Relaxed structures: I4/mmm Sr3Ti2O7(001) on I41/amd TiO2(112)

2 cells of Sr3Ti2O7(001) on 1 of TiO2(112), with [110] along [1-10]; the film is strained by −0.9% and −2.8% in the plane and +1.5% along its normal. The learned potential PET-MAD placed the film on the substrate, for up to three pairs of terminations. DFT then relaxed up to 6 Å on each side of the interface, with the rest of the substrate held and the rest of the film rigid, and the same atoms of each slab alone.

The interface (60 O, 12 Sr and 24 Ti atoms), relaxed in r2SCAN+rVV10:
96
Lattice="5.3533 0 0 0 5.4594 0 0 0 51.84" pbc="T T F"
O 5.276 2.22 6.614
O 4.09 4.95 6.616
Ti 4.228 1.005 7.601
Ti 5.136 3.733 7.601
O 0.067 0.151 8.595
O 3.947 2.88 8.596
O 2.679 0.786 8.856
O 1.334 3.515 8.858
Ti 2.595 2.453 9.883
Ti 1.419 5.182 9.88
O 1.326 1.464 10.849
O 2.688 4.193 10.85
O 3.99 2.121 11.234
O 0.023 4.851 11.232
Ti 0 1.102 12.195
Ti 4.015 3.832 12.195
O 4.015 0.102 13.168
O 0 2.831 13.168
O 1.338 0.79 13.555
O 2.677 3.52 13.555
Ti 1.338 2.519 14.528
Ti 2.677 5.249 14.528
O 2.677 1.519 15.501
O 1.338 4.249 15.501
O 0 2.208 15.888
O 4.015 4.937 15.888
Ti 4.015 1.207 16.861
Ti 0 3.937 16.861
O 0 0.207 17.834
O 4.015 2.937 17.834
O 2.677 0.895 18.221
O 1.338 3.625 18.221
Ti 2.677 2.625 19.194
Ti 1.338 5.354 19.194
O 1.312 1.61 20.168
O 2.702 4.34 20.169
O 4.003 2.262 20.564
O 0.011 4.992 20.564
Ti 5.302 1.284 21.518
Ti 4.064 4.014 21.519
O 4.058 0.199 22.584
O 5.308 2.929 22.584
O 1.333 0.892 22.804
O 2.681 3.622 22.806
Ti 2.523 0.048 23.815
Ti 1.489 2.778 23.815
O 2.672 1.615 24.735
O 1.338 4.345 24.734
O 0.607 2.178 26.944
O 3.398 4.908 26.944
Sr 3.35 2.182 27.093
Sr 0.654 4.912 27.092
O 1.876 0.692 28.917
Ti 0.659 2.183 28.879
O 2.128 3.422 28.917
Ti 3.345 4.913 28.879
O 4.547 0.95 28.965
O 4.81 3.679 28.965
O 0.676 2.18 30.918
Sr 3.339 2.188 30.919
Sr 0.664 4.917 30.919
O 3.327 4.91 30.918
O 2.001 0.817 32.882
O 4.678 0.818 32.884
Ti 0.664 2.184 32.908
O 2.002 3.547 32.884
O 4.677 3.546 32.882
Ti 3.341 4.913 32.908
Sr 3.34 2.184 34.725
Sr 0.663 4.914 34.725
O 0.663 2.183 34.895
O 3.34 4.912 34.895
O 3.34 2.18 37.223
O 0.663 4.91 37.223
Sr 0.664 2.185 37.391
Sr 3.34 4.915 37.391
O 2.001 0.817 39.234
O 4.678 0.817 39.234
Ti 3.341 2.183 39.209
O 2.001 3.546 39.234
O 4.678 3.547 39.234
Ti 0.664 4.913 39.209
Sr 0.667 2.186 41.186
O 3.34 2.179 41.198
O 0.663 4.909 41.198
Sr 3.343 4.916 41.186
O 2.002 0.815 43.188
O 4.678 0.814 43.186
Ti 3.342 2.184 43.222
O 2.001 3.544 43.186
O 4.679 3.544 43.188
Ti 0.666 4.914 43.222
Sr 0.667 2.187 44.984
Sr 3.344 4.917 44.984
O 3.34 2.178 45.16
O 0.664 4.908 45.16

The strained slab of I4/mmm Sr3Ti2O7(001) alone (28 O, 12 Sr and 8 Ti atoms), relaxed in r2SCAN+rVV10:
48
Lattice="5.3533 0 0 0 5.4594 0 0 0 32" pbc="T T F"
O 0.661 2.167 6.89
O 3.336 4.896 6.89
Sr 3.336 2.169 7.031
Sr 0.659 4.898 7.031
Ti 0.659 2.168 8.833
Ti 3.336 4.897 8.833
O 1.827 0.631 8.868
O 4.505 0.972 8.867
O 2.169 3.361 8.869
O 4.846 3.702 8.868
O 0.659 2.167 10.851
Sr 3.337 2.167 10.876
Sr 0.66 4.897 10.876
O 3.336 4.897 10.851
O 1.996 0.801 12.827
O 4.674 0.802 12.828
O 1.997 3.531 12.828
O 4.673 3.53 12.827
Ti 0.66 2.168 12.852
Ti 3.336 4.897 12.852
Sr 3.336 2.168 14.67
Sr 0.659 4.898 14.67
O 0.659 2.167 14.839
O 3.336 4.896 14.839
O 3.336 2.164 17.167
O 0.659 4.894 17.167
Sr 0.659 2.169 17.335
Sr 3.336 4.899 17.335
O 1.997 0.801 19.179
O 4.673 0.8 19.178
Ti 3.336 2.167 19.153
O 1.997 3.53 19.178
O 4.674 3.531 19.179
Ti 0.66 4.897 19.153
Sr 0.662 2.17 21.13
O 3.336 2.163 21.143
O 0.659 4.893 21.143
Sr 3.339 4.9 21.13
O 1.998 0.799 23.132
O 4.674 0.798 23.13
O 1.997 3.528 23.13
O 4.675 3.528 23.132
Ti 3.338 2.168 23.167
Ti 0.662 4.898 23.167
Sr 0.663 2.171 24.929
Sr 3.339 4.901 24.929
O 3.336 2.162 25.104
O 0.659 4.892 25.104
